Computed properties of Nb5V3Pd (Imm2)

Nb5V3Pd was modelled from Nb8Pd (I4/mmm; itself a constructed crystal) by replacing 37.5% of the Nb by V in an ordered pattern.

The geometry is from r2SCAN (VASP, 500 eV cutoff) under symmetry constraints. Values from PBEsol (VASP) and the machine-learned potential MACE-MPA-0 follow a separate relaxation.

Computing times, on virtual CPUs of a shared Intel Xeon server
Method | k-points | One run
r2SCAN (VASP) | 10×10×10 | 3.2 min on 12 CPUs
PBEsol (VASP) | 10×10×10 | 3.4 min on 6 CPUs
MACE-MPA-0 | n/a | under 1 s on 1 CPU
One run is the wall time to compute the 9-atom cell from scratch, at fixed geometry with those k-points, plus any analysis of its bands, orbitals and charges, which differs between methods.

The density of states is a broadened average over interpolated bands, and can be 20% or more from the value at the Fermi level itself.

The crystal is orthorhombic (Imm2). Its primitive cell in JSON:
{"lattice_angstrom": [[0.0, 0.0, -3.2378], [4.7085, -4.7515, -1.6189], [-4.7085, -4.7515, 1.6189]], "species": ["V", "V", "V", "Nb", "Nb", "Nb", "Nb", "Nb", "Pd"], "fractional": [[0.6715, 0.9969, 0.3398], [0.3285, 0.3398, 0.9969], [0.0, 0.6665, 0.6665], [0.3357, 0.9934, 0.6648], [0.6643, 0.6648, 0.9934], [0.6696, 0.3353, 0.6745], [0.3304, 0.6745, 0.3353], [0.0, 0.3217, 0.3217], [0.0, 0.0071, 0.0071]]}

Property | r2SCAN | PBEsol | MACE-MPA-0
Formation energy (eV/atom) | −0.060 | −0.058 | −0.054
Volume per atom (Å³) | 16.10 | 15.68 | 16.27
Bulk modulus (GPa) | n/a | n/a | 178
Density of states within 0.4 eV of E_F (states/eV per atom) | 1.00 | 1.02 | n/a

It has no band gap in r2SCAN, and the states at the Fermi level are mainly V d and Nb d.

At 0 K, MACE-MPA-0 finds no imaginary vibration in a supercell of 18 atoms. Its r2SCAN energy of mixing from Nb8Pd and V8Pd in the I4/mmm structure is +40 meV/atom.